Relaxed structures from a DFT study of these cases:
- bis(ethylcyclopentadienyl)ruthenium adsorbed on a full inhibitor layer of ethanethiol (bound by EtSH → C2H5S* + ½ H2; 6.3 per nm²) on bare Ru(0001)
- the reaction Ru(EtCp)2 → C14H17Ru* + H* (by C-H scission; Ru(EtCp)2 = bis(ethylcyclopentadienyl)ruthenium) at a full inhibitor layer of ethanethiol (bound by EtSH → C2H5S* + ½ H2; 6.3 per nm²) on bare Ru(0001)
- the reaction [C2H5S]* + Ru(EtCp)2 → EtCp* + [C2H5S]Ru(EtCp) (Ru(EtCp)2 = bis(ethylcyclopentadienyl)ruthenium) at a full inhibitor layer of ethanethiol (bound by EtSH → C2H5S* + ½ H2; 6.3 per nm²) on bare Ru(0001)
- bis(ethylcyclopentadienyl)ruthenium adsorbed on a full inhibitor layer of ethanethiol (bound by EtSH → C2H5S* + ½ H2; 6.3 per nm²), less one molecule per cell, on bare Ru(0001)
- the reaction Ru(EtCp)2 → C14H17Ru* + H* (by C-H scission; Ru(EtCp)2 = bis(ethylcyclopentadienyl)ruthenium) at a full inhibitor layer of ethanethiol (bound by EtSH → C2H5S* + ½ H2; 6.3 per nm²), less one molecule per cell, on bare Ru(0001)
- the reaction [C2H5S]* + Ru(EtCp)2 → EtCp* + [C2H5S]Ru(EtCp) (Ru(EtCp)2 = bis(ethylcyclopentadienyl)ruthenium) at a full inhibitor layer of ethanethiol (bound by EtSH → C2H5S* + ½ H2; 6.3 per nm²), less one molecule per cell, on bare Ru(0001)

They can include metastable forms and reference structures, such as a clean host or a free molecule. Learned potentials proposed many of the starting structures, and made any amorphous part.

A slab (C18H45Ru100S9), relaxed in r2SCAN+rVV10 with the first 50 atoms held:
172
Lattice="13.485 0 0 -6.7425 11.6784 0 0 0 25" pbc="T T F"
Ru 0 1.557 6
Ru 2.697 1.557 6
Ru 5.394 1.557 6
Ru 8.091 1.557 6
Ru 10.788 1.557 6
Ru -1.349 3.893 6
Ru 1.348 3.893 6
Ru 4.045 3.893 6
Ru 6.742 3.893 6
Ru 9.439 3.893 6
Ru -2.697 6.229 6
Ru 0 6.229 6
Ru 2.697 6.229 6
Ru 5.394 6.229 6
Ru 8.091 6.229 6
Ru -4.046 8.564 6
Ru -1.349 8.564 6
Ru 1.348 8.564 6
Ru 4.045 8.564 6
Ru 6.742 8.564 6
Ru -5.394 10.9 6
Ru -2.697 10.9 6
Ru 0 10.9 6
Ru 2.697 10.9 6
Ru 5.394 10.9 6
Ru 1.348 0.779 8.126
Ru 4.045 0.779 8.126
Ru 6.742 0.779 8.126
Ru 9.439 0.779 8.126
Ru 12.136 0.779 8.126
Ru 0 3.114 8.126
Ru 2.697 3.114 8.126
Ru 5.394 3.114 8.126
Ru 8.091 3.114 8.126
Ru 10.788 3.114 8.126
Ru -1.349 5.45 8.126
Ru 1.348 5.45 8.126
Ru 4.045 5.45 8.126
Ru 6.742 5.45 8.126
Ru 9.439 5.45 8.126
Ru -2.697 7.786 8.126
Ru 0 7.786 8.126
Ru 2.697 7.786 8.126
Ru 5.394 7.786 8.126
Ru 8.091 7.786 8.126
Ru -4.046 10.121 8.126
Ru -1.349 10.121 8.126
Ru 1.348 10.121 8.126
Ru 4.045 10.121 8.126
Ru 6.742 10.121 8.126
Ru 10.791 1.542 10.249
Ru -0.008 1.561 10.237
Ru 8.089 1.56 10.248
Ru 1.359 3.893 10.245
Ru 4.051 3.89 10.236
Ru 6.735 3.888 10.236
Ru -2.69 6.226 10.236
Ru 2.691 6.229 10.245
Ru 8.093 6.219 10.233
Ru -4.037 8.565 10.227
Ru 6.743 8.565 10.232
Ru -2.701 10.899 10.246
Ru -0.003 10.901 10.24
Ru 2.703 10.895 10.247
Ru 5.389 10.903 10.241
Ru 2.698 1.563 10.266
Ru 5.396 1.563 10.252
Ru -1.344 3.904 10.26
Ru 9.425 3.896 10.253
Ru 0.004 6.228 10.254
Ru 5.388 6.237 10.252
Ru -1.344 8.563 10.259
Ru 1.357 8.556 10.258
Ru 4.052 8.566 10.26
Ru -5.392 10.902 10.258
Ru 1.332 0.792 12.308
Ru 4.008 0.762 12.326
Ru 6.724 0.798 12.32
Ru 9.441 0.792 12.321
Ru 12.117 0.758 12.308
Ru -0.004 3.142 12.303
Ru 2.707 3.128 12.331
Ru 5.415 3.114 12.328
Ru 8.102 3.104 12.332
Ru 10.77 3.123 12.293
Ru 6.775 5.426 12.268
Ru -1.368 5.454 12.34
Ru 1.318 5.464 12.315
Ru 4.059 5.467 12.309
Ru 9.386 5.454 12.322
Ru -2.707 7.812 12.309
Ru 0.047 7.764 12.346
Ru 2.741 7.814 12.34
Ru 5.427 7.752 12.324
Ru 8.099 7.794 12.266
Ru -4.025 10.143 12.331
Ru -1.34 10.106 12.303
Ru 1.35 10.123 12.304
Ru 4.036 10.136 12.327
Ru 6.754 10.114 12.311
S -0.157 1.646 14.023
S 4.156 3.978 14.047
S -2.795 6.283 14.013
S 6.907 8.555 14.047
S -0.045 10.904 14.025
S 9.348 2.256 14.141
S 0.545 6.342 14.32
S 3.634 8.906 14.272
S -3.354 11.247 14.298
H 2.336 10.661 15.239
H 7.395 1.624 15.333
H 2.71 6.872 15.347
H -5.523 11.362 15.351
H 2.084 1.224 15.452
H 2.196 5.195 15.534
H 1.593 9.08 15.515
C 2.182 0.146 15.576
C 8.259 2.212 15.647
H 5.899 4.383 15.595
C 1.868 6.233 15.619
H -4.822 8.878 15.603
H -2.007 9.293 15.615
C 2.528 9.636 15.55
H 11.665 2.006 15.659
H -0.31 4.031 15.719
C 7.71 8.349 15.698
C -0.735 1.922 15.757
H 7.935 3.241 15.804
C 4.835 4.208 15.758
H 7.909 7.278 15.775
H -0.409 8.603 15.827
C -0.469 10.767 15.827
C -2.676 6.326 15.852
H -1.602 6.375 16.048
H -1.185 11.573 15.995
H 4.912 2.085 16.091
H 10.584 4.196 16.066
C -1.063 9.415 16.147
H 4.381 5.117 16.157
H -3.139 7.263 16.163
H -0.495 1.01 16.309
H 9.083 5.101 16.262
H 0.975 3.06 16.441
C -0.109 3.163 16.353
H 0.45 10.974 16.378
C 10.155 5.114 16.472
H 9.385 0.657 16.639
C 4.566 2.985 16.605
H 6.619 9.924 16.693
H 3.497 2.871 16.803
C 6.846 8.864 16.827
C 8.962 1.638 16.858
H 5.901 8.322 16.868
C 3.185 9.571 16.915
H 4.098 10.168 16.938
C 1.325 6.511 17.008
C -4.067 11.463 16.965
H 1.016 7.55 17.131
H -3.935 10.385 17.081
H 3.631 0.263 17.188
H 9.771 2.286 17.199
H 0.467 5.874 17.232
H 3.445 8.545 17.184
H -1.239 9.321 17.225
H -0.517 3.351 17.351
H 5.087 3.058 17.565
H 10.297 5.121 17.557
H 1.953 0.118 17.718
H 8.252 1.527 17.683
H 2.506 9.957 17.684
H 2.095 6.305 17.759
H 7.36 8.743 17.785
